Relaxed structures: P-3m1 MgBr2(0001) on Amm2 BaTiO3(100)

6 cells of MgBr2(0001) on 5 of BaTiO3(100), with [11-20] along [011]; the film is strained by +5.0% and +1.0% in the plane and −2.0% along its normal. The learned potential PET-MAD placed the film on the substrate, for up to three pairs of terminations. DFT then relaxed up to 6 Å on each side of the interface, with the rest of the substrate held and the rest of the film rigid, and the same atoms of each slab alone.

The interface (25 Ba, 36 Br, 18 Mg, 75 O and 25 Ti atoms), relaxed in r2SCAN+rVV10:
179
Lattice="4.0134 0 0 0.0528 20.0669 0 0 0 50.4" pbc="T T F"
O 2.101 0.146 7.015
O 0.157 2.098 7.014
O 2.112 4.159 7.015
O 0.167 6.111 7.014
O 2.122 8.173 7.015
O 0.178 10.124 7.014
O 2.133 12.186 7.015
O 0.189 14.138 7.014
O 2.143 16.2 7.015
O 0.199 18.151 7.014
Ti 1.956 1.95 7.135
Ti 1.967 5.963 7.135
Ti 1.977 9.977 7.135
Ti 1.988 13.99 7.135
Ti 1.998 18.004 7.135
Ba 0.008 0.006 8.932
Ba 0.019 4.019 8.932
Ba 0.029 8.033 8.932
Ba 0.04 12.046 8.932
Ba 0.051 16.06 8.932
O 2.075 2.068 9.013
O 2.085 6.081 9.013
O 2.096 10.095 9.013
O 2.106 14.108 9.013
O 2.117 18.122 9.013
O 2.066 0.1 11.001
Ti 1.951 1.947 11.016
O 0.108 2.064 11
O 2.077 4.114 11.001
Ti 1.962 5.961 11.016
O 0.118 6.078 11
O 2.088 8.127 11.001
Ti 1.972 9.974 11.016
O 0.129 10.091 11
O 2.098 12.14 11.001
Ti 1.983 13.988 11.016
O 0.14 14.105 11
O 2.109 16.154 11.001
Ti 1.994 18.001 11.016
O 0.15 18.118 11
Ba 0.005 0.005 12.981
O 2.067 2.062 12.981
Ba 0.016 4.019 12.981
O 2.078 6.075 12.981
Ba 0.026 8.032 12.981
O 2.088 10.088 12.981
Ba 0.037 12.045 12.981
O 2.099 14.102 12.981
Ba 0.048 16.059 12.981
O 2.109 18.115 12.981
O 2.055 0.081 14.967
Ti 1.97 1.965 14.967
O 0.087 2.055 14.967
O 2.066 4.095 14.967
Ti 1.981 5.979 14.967
O 0.097 6.069 14.967
O 2.077 8.108 14.967
Ti 1.992 9.992 14.967
O 0.108 10.082 14.967
O 2.087 12.122 14.967
Ti 2.002 14.005 14.967
O 0.119 14.095 14.967
O 2.098 16.135 14.967
Ti 2.013 18.019 14.967
O 0.129 18.109 14.967
Ba 0.005 0.005 16.953
O 2.067 2.062 16.953
Ba 0.016 4.019 16.953
O 2.078 6.075 16.953
Ba 0.026 8.032 16.953
O 2.088 10.088 16.953
Ba 0.037 12.045 16.953
O 2.099 14.102 16.953
Ba 0.048 16.059 16.953
O 2.109 18.115 16.953
O 2.055 0.081 18.939
Ti 1.97 1.965 18.939
O 0.087 2.055 18.939
O 2.066 4.095 18.939
Ti 1.981 5.979 18.939
O 0.097 6.069 18.939
O 2.077 8.108 18.939
Ti 1.992 9.992 18.939
O 0.108 10.082 18.939
O 2.087 12.122 18.939
Ti 2.002 14.005 18.939
O 0.119 14.095 18.939
O 2.098 16.135 18.939
Ti 2.013 18.019 18.939
O 0.129 18.109 18.939
Ba 0.007 0.006 20.9
O 2.066 2.057 20.912
Ba 0.018 4.022 20.897
O 2.076 6.075 20.913
Ba 0.029 8.035 20.899
O 2.086 10.084 20.913
Ba 0.039 12.047 20.897
O 2.097 14.104 20.911
Ba 0.05 16.064 20.9
O 2.107 18.113 20.917
O 2.05 0.061 22.941
O 0.072 2.039 22.931
Ti 1.985 1.979 22.95
O 2.059 4.08 22.93
O 0.082 6.064 22.938
O 2.071 8.091 22.939
O 0.091 10.068 22.936
O 2.079 12.106 22.927
Ti 2.017 14.027 22.948
O 0.103 14.093 22.932
O 2.092 16.12 22.942
O 0.115 18.1 22.947
Ti 1.997 6 22.955
Ti 2.01 10.006 22.954
Ti 2.027 18.038 22.961
Ba 0.003 0.005 24.808
O 2.066 2.065 24.841
Ba 0.015 4.018 24.78
Ba 0.027 8.032 24.81
O 2.087 10.088 24.849
Ba 0.037 12.049 24.775
O 2.097 14.097 24.841
Ba 0.045 16.058 24.809
O 2.077 6.075 24.851
O 2.11 18.113 24.859
Br 2.132 1.419 28.206
Br 2.145 8.113 28.212
Br 0.151 11.453 28.244
Br 2.167 14.811 28.184
Br 0.165 18.151 28.174
Br 0.133 4.767 28.25
Mg 2.171 17.036 29.636
Mg 0.119 0.303 29.674
Mg 2.137 3.631 29.696
Mg 0.135 6.999 29.697
Mg 2.154 10.34 29.684
Mg 0.154 13.716 29.675
Br 0.143 9.227 31.147
Br 2.158 12.587 31.132
Br 0.162 15.937 31.121
Br 2.175 19.248 31.126
Br 0.127 2.528 31.152
Br 2.14 5.881 31.151
Br 2.133 1.47 34.369
Br 0.135 4.815 34.369
Br 2.15 8.159 34.369
Br 0.153 11.504 34.369
Br 2.168 14.848 34.369
Br 0.17 18.193 34.369
Mg 0.124 0.355 35.826
Mg 2.14 3.699 35.826
Mg 0.142 7.044 35.826
Mg 2.158 10.388 35.826
Mg 0.16 13.733 35.826
Mg 2.175 17.077 35.826
Br 0.13 2.582 37.283
Br 2.146 5.926 37.283
Br 0.148 9.271 37.283
Br 2.163 12.615 37.283
Br 0.166 15.96 37.283
Br 2.181 19.304 37.283
Br 2.128 1.499 40.529
Br 0.131 4.843 40.529
Br 2.146 8.188 40.529
Br 0.148 11.532 40.529
Br 2.164 14.877 40.529
Br 0.166 18.221 40.529
Mg 0.116 0.387 41.985
Mg 2.132 3.731 41.985
Mg 0.134 7.076 41.985
Mg 2.149 10.42 41.985
Mg 0.151 13.765 41.985
Mg 2.167 17.109 41.985
Br 0.125 2.617 43.452
Br 2.141 5.961 43.452
Br 0.143 9.306 43.452
Br 2.158 12.65 43.452
Br 0.16 15.995 43.452
Br 2.176 19.339 43.452

The strained slab of P-3m1 MgBr2(0001) alone (36 Br and 18 Mg atoms), relaxed in r2SCAN+rVV10:
54
Lattice="4.0134 0 0 0.0528 20.0669 0 0 0 28.8" pbc="T T F"
Br 2.136 1.422 6.782
Br 0.138 4.766 6.782
Br 2.154 8.11 6.782
Br 0.156 11.455 6.782
Br 2.171 14.799 6.782
Br 0.173 18.144 6.782
Mg 0.125 0.308 8.248
Mg 2.14 3.653 8.248
Mg 0.142 6.997 8.248
Mg 2.158 10.342 8.248
Mg 0.16 13.687 8.248
Mg 2.175 17.031 8.248
Br 0.132 2.538 9.704
Br 2.147 5.882 9.704
Br 0.149 9.227 9.704
Br 2.165 12.571 9.704
Br 0.167 15.916 9.704
Br 2.183 19.26 9.704
Br 2.14 1.457 12.935
Br 0.142 4.802 12.935
Br 2.157 8.146 12.935
Br 0.159 11.491 12.935
Br 2.175 14.835 12.935
Br 0.177 18.18 12.935
Mg 0.131 0.342 14.392
Mg 2.147 3.686 14.392
Mg 0.149 7.031 14.392
Mg 2.164 10.375 14.392
Mg 0.167 13.72 14.392
Mg 2.182 17.064 14.392
Br 0.137 2.569 15.849
Br 2.153 5.913 15.849
Br 0.155 9.258 15.849
Br 2.17 12.602 15.849
Br 0.172 15.947 15.849
Br 2.188 19.291 15.849
Br 2.135 1.486 19.095
Br 0.137 4.83 19.095
Br 2.153 8.175 19.095
Br 0.155 11.519 19.095
Br 2.17 14.864 19.095
Br 0.172 18.208 19.095
Mg 0.123 0.374 20.552
Mg 2.139 3.718 20.552
Mg 0.141 7.063 20.552
Mg 2.156 10.407 20.552
Mg 0.158 13.752 20.552
Mg 2.174 17.096 20.552
Br 0.132 2.604 22.018
Br 2.147 5.948 22.018
Br 0.15 9.293 22.018
Br 2.165 12.637 22.018
Br 0.167 15.982 22.018
Br 2.183 19.326 22.018
